Relaxed structures: Fm-3m KBr(100) on P-4m2 InGaSb2(100) [zincblende (110)]

4 cells of KBr(100) on 3 of InGaSb2(100), with [001] along [001]; the film is strained by +1.9% and −2.4% in the plane and +0.4% along its normal. The learned potential PET-MAD placed the film on the substrate, for up to three pairs of terminations. DFT then relaxed up to 6 Å on each side of the interface, with the rest of the substrate held and the rest of the film rigid, and the same atoms of each slab alone.

The interface (24 Br, 15 Ga, 15 In, 24 K and 30 Sb atoms), relaxed in r2SCAN+rVV10:
108
Lattice="0 6.3882 0 -13.3339 0 0 0 0 53.76" pbc="T T F"
Sb -8.892 1.559 6.727
Sb -4.447 1.559 6.727
Sb -0.003 1.559 6.727
Ga -11.115 2.757 7.587
Ga -6.67 2.757 7.587
Ga -2.225 2.757 7.587
In -13.331 0.079 9.16
In -8.887 0.079 9.16
In -4.442 0.079 9.16
Sb -11.112 4.736 9.32
Sb -6.668 4.736 9.32
Sb -2.223 4.736 9.32
Sb -8.889 1.708 11.488
Sb -4.445 1.708 11.488
Sb 0 1.708 11.488
Ga -11.112 3.194 11.488
Ga -6.667 3.194 11.488
Ga -2.222 3.194 11.488
In -8.889 0 13.71
In -4.445 0 13.71
In 0 0 13.71
Sb -11.112 4.681 13.71
Sb -6.667 4.681 13.71
Sb -2.222 4.681 13.71
Sb -8.889 1.708 15.932
Sb -4.445 1.708 15.932
Sb 0 1.708 15.932
Ga -11.112 3.194 15.932
Ga -6.667 3.194 15.932
Ga -2.222 3.194 15.932
In -8.889 0 18.155
In -4.445 0 18.155
In 0 0 18.155
Sb -11.112 4.681 18.155
Sb -6.667 4.681 18.155
Sb -2.222 4.681 18.155
Sb -8.889 1.708 20.377
Sb -4.445 1.708 20.377
Sb 0 1.708 20.377
Ga -11.112 3.194 20.377
Ga -6.667 3.194 20.377
Ga -2.222 3.194 20.377
In -13.324 0.002 22.602
In -8.891 0.043 22.644
Sb -11.095 4.689 22.586
Sb -6.684 4.689 22.585
Sb -2.22 4.678 22.591
In -4.451 6.384 22.596
Sb -13.299 1.765 24.816
Sb -4.473 1.762 24.806
Ga -2.22 3.208 24.824
Sb -8.889 1.751 24.897
Ga -11.078 3.293 24.86
Ga -6.697 3.283 24.851
In -13.326 5.965 26.513
In -4.451 5.963 26.499
In -8.88 6.121 26.85
Sb -11.105 4.467 27.239
Sb -6.663 4.459 27.226
Sb -2.223 4.459 27.164
Br -8.812 0.612 29.678
K -8.787 3.767 30.376
K -12.157 0.497 30.54
K -5.405 0.497 30.534
Br -2.109 0.5 30.568
K -2.108 3.683 30.683
Br -12.117 3.684 30.845
Br -5.442 3.685 30.818
K -2.109 0.515 33.849
Br -8.775 3.73 33.783
Br -12.066 0.513 33.872
K -8.78 0.535 33.892
Br -5.49 0.514 33.864
K -12.12 3.708 33.969
K -5.434 3.708 33.955
Br -2.112 3.71 33.952
K -12.104 0.526 37.172
Br -8.771 0.526 37.172
K -5.437 0.526 37.172
Br -2.104 0.526 37.172
Br -12.104 3.72 37.172
K -8.771 3.72 37.172
Br -5.437 3.72 37.172
K -2.104 3.72 37.172
Br -12.104 0.526 40.456
K -8.771 0.526 40.456
Br -5.437 0.526 40.456
K -2.104 0.526 40.456
K -12.104 3.72 40.456
Br -8.771 3.72 40.456
K -5.437 3.72 40.456
Br -2.104 3.72 40.456
K -12.091 0.534 43.744
Br -8.776 0.526 43.734
K -5.425 0.534 43.744
Br -2.109 0.526 43.734
Br -12.109 3.72 43.734
K -8.758 3.728 43.744
Br -5.442 3.72 43.734
K -2.091 3.728 43.744
Br -12.103 0.524 47.022
K -8.769 0.526 47.006
Br -5.436 0.524 47.022
K -2.102 0.526 47.006
K -12.102 3.72 47.006
Br -8.769 3.719 47.022
K -5.435 3.72 47.006
Br -2.102 3.719 47.022

The strained slab of Fm-3m KBr(100) alone (24 Br and 24 K atoms), relaxed in r2SCAN+rVV10:
48
Lattice="0 6.3882 0 -13.3339 0 0 0 0 30.24" pbc="T T F"
K -12.099 0.538 6.941
Br -8.762 0.549 6.91
K -5.428 0.542 6.932
Br -2.099 0.547 6.917
Br -12.1 3.736 6.92
K -8.755 3.747 6.943
Br -5.426 3.742 6.922
K -2.085 3.732 6.954
Br -12.103 0.542 10.207
K -8.762 0.542 10.19
Br -5.437 0.542 10.205
K -2.101 0.538 10.193
K -12.104 3.731 10.194
Br -8.769 3.738 10.208
K -5.437 3.732 10.196
Br -2.107 3.736 10.216
K -12.098 0.533 13.48
Br -8.764 0.533 13.48
K -5.431 0.533 13.48
Br -2.097 0.533 13.48
Br -12.098 3.727 13.48
K -8.764 3.727 13.48
Br -5.431 3.727 13.48
K -2.097 3.727 13.48
Br -12.098 0.533 16.764
K -8.764 0.533 16.764
Br -5.431 0.533 16.764
K -2.097 0.533 16.764
K -12.098 3.727 16.764
Br -8.764 3.727 16.764
K -5.431 3.727 16.764
Br -2.097 3.727 16.764
Br -8.77 0.532 20.042
Br -2.103 0.532 20.042
Br -12.103 3.727 20.042
Br -5.436 3.727 20.042
K -12.085 0.54 20.052
K -5.418 0.54 20.052
K -8.752 3.734 20.052
K -2.085 3.734 20.052
Br -12.096 0.531 23.33
K -8.762 0.532 23.314
Br -5.429 0.531 23.33
K -2.095 0.532 23.314
K -12.096 3.726 23.314
Br -8.763 3.725 23.33
K -5.429 3.726 23.314
Br -2.096 3.725 23.33

The interface (24 Br, 15 Ga, 15 In, 24 K and 30 Sb atoms), relaxed in r2SCAN+rVV10:
108
Lattice="0 6.3882 0 -13.3339 0 0 0 0 53.76" pbc="T T F"
Sb -11.119 4.46 6.709
Sb -6.674 4.46 6.709
Sb -2.229 4.46 6.709
In -8.896 5.939 7.46
In -4.452 5.939 7.46
In -0.007 5.939 7.46
Ga -11.106 3.246 9.092
Ga -6.662 3.246 9.092
Ga -2.217 3.246 9.092
Sb -13.331 1.752 9.152
Sb -8.886 1.752 9.152
Sb -4.441 1.752 9.152
In -8.889 0 11.369
In -4.445 0 11.369
In 0 0 11.369
Sb -11.112 4.681 11.369
Sb -6.667 4.681 11.369
Sb -2.222 4.681 11.369
Sb -8.889 1.708 13.591
Sb -4.445 1.708 13.591
Sb 0 1.708 13.591
Ga -11.112 3.194 13.591
Ga -6.667 3.194 13.591
Ga -2.222 3.194 13.591
In -8.889 0 15.814
In -4.445 0 15.814
In 0 0 15.814
Sb -11.112 4.681 15.814
Sb -6.667 4.681 15.814
Sb -2.222 4.681 15.814
Sb -8.889 1.708 18.036
Sb -4.445 1.708 18.036
Sb 0 1.708 18.036
Ga -11.112 3.194 18.036
Ga -6.667 3.194 18.036
Ga -2.222 3.194 18.036
In -8.889 0 20.258
In -4.445 0 20.258
In 0 0 20.258
Sb -11.112 4.681 20.258
Sb -6.667 4.681 20.258
Sb -2.222 4.681 20.258
Ga -11.111 3.176 22.45
Ga -6.667 3.167 22.438
Sb -8.889 1.675 22.521
Sb -4.446 1.676 22.523
Sb 0 1.679 22.529
Ga -2.223 3.18 22.455
Sb -11.099 4.715 24.64
Sb -6.669 4.682 24.637
Sb -2.237 4.731 24.64
In -13.329 0.037 24.847
In -8.87 0.043 24.845
In -4.473 0.048 24.85
Ga -11.105 2.744 26.398
Ga -6.671 2.71 26.392
Ga -2.238 2.77 26.405
Sb -0.01 1.573 27.243
Sb -8.894 1.534 27.267
Sb -4.441 1.546 27.27
K -6.399 2.863 30.648
Br -9.763 2.984 30.648
Br -3.025 2.983 30.577
Br -6.409 6.052 30.563
K -9.732 6.164 30.65
K -3.057 6.166 30.607
Br -13.05 6.045 30.713
K -13.059 2.872 30.756
K -9.727 2.935 33.925
Br -6.389 2.899 33.887
K -3.059 2.936 33.901
K -13.059 6.096 33.944
Br -9.717 6.13 33.907
K -6.394 6.093 33.884
Br -3.07 6.13 33.88
Br -13.065 2.902 33.954
K -13.063 2.923 37.184
Br -9.729 2.923 37.184
K -6.396 2.923 37.184
Br -3.062 2.923 37.184
Br -13.063 6.117 37.184
K -9.729 6.117 37.184
Br -6.396 6.117 37.184
K -3.062 6.117 37.184
Br -13.063 2.923 40.468
K -9.729 2.923 40.468
Br -6.396 2.923 40.468
K -3.062 2.923 40.468
K -13.063 6.117 40.468
Br -9.729 6.117 40.468
K -6.396 6.117 40.468
Br -3.062 6.117 40.468
Br -9.735 2.923 43.746
Br -3.068 2.923 43.746
Br -13.068 6.117 43.746
Br -6.401 6.117 43.746
K -13.05 2.93 43.756
K -6.383 2.93 43.756
K -9.717 6.125 43.756
K -3.05 6.125 43.756
Br -13.062 2.921 47.034
K -9.727 2.922 47.018
Br -6.394 2.921 47.034
K -3.061 2.922 47.018
K -13.061 6.117 47.018
Br -9.728 6.115 47.034
K -6.394 6.117 47.018
Br -3.061 6.115 47.034
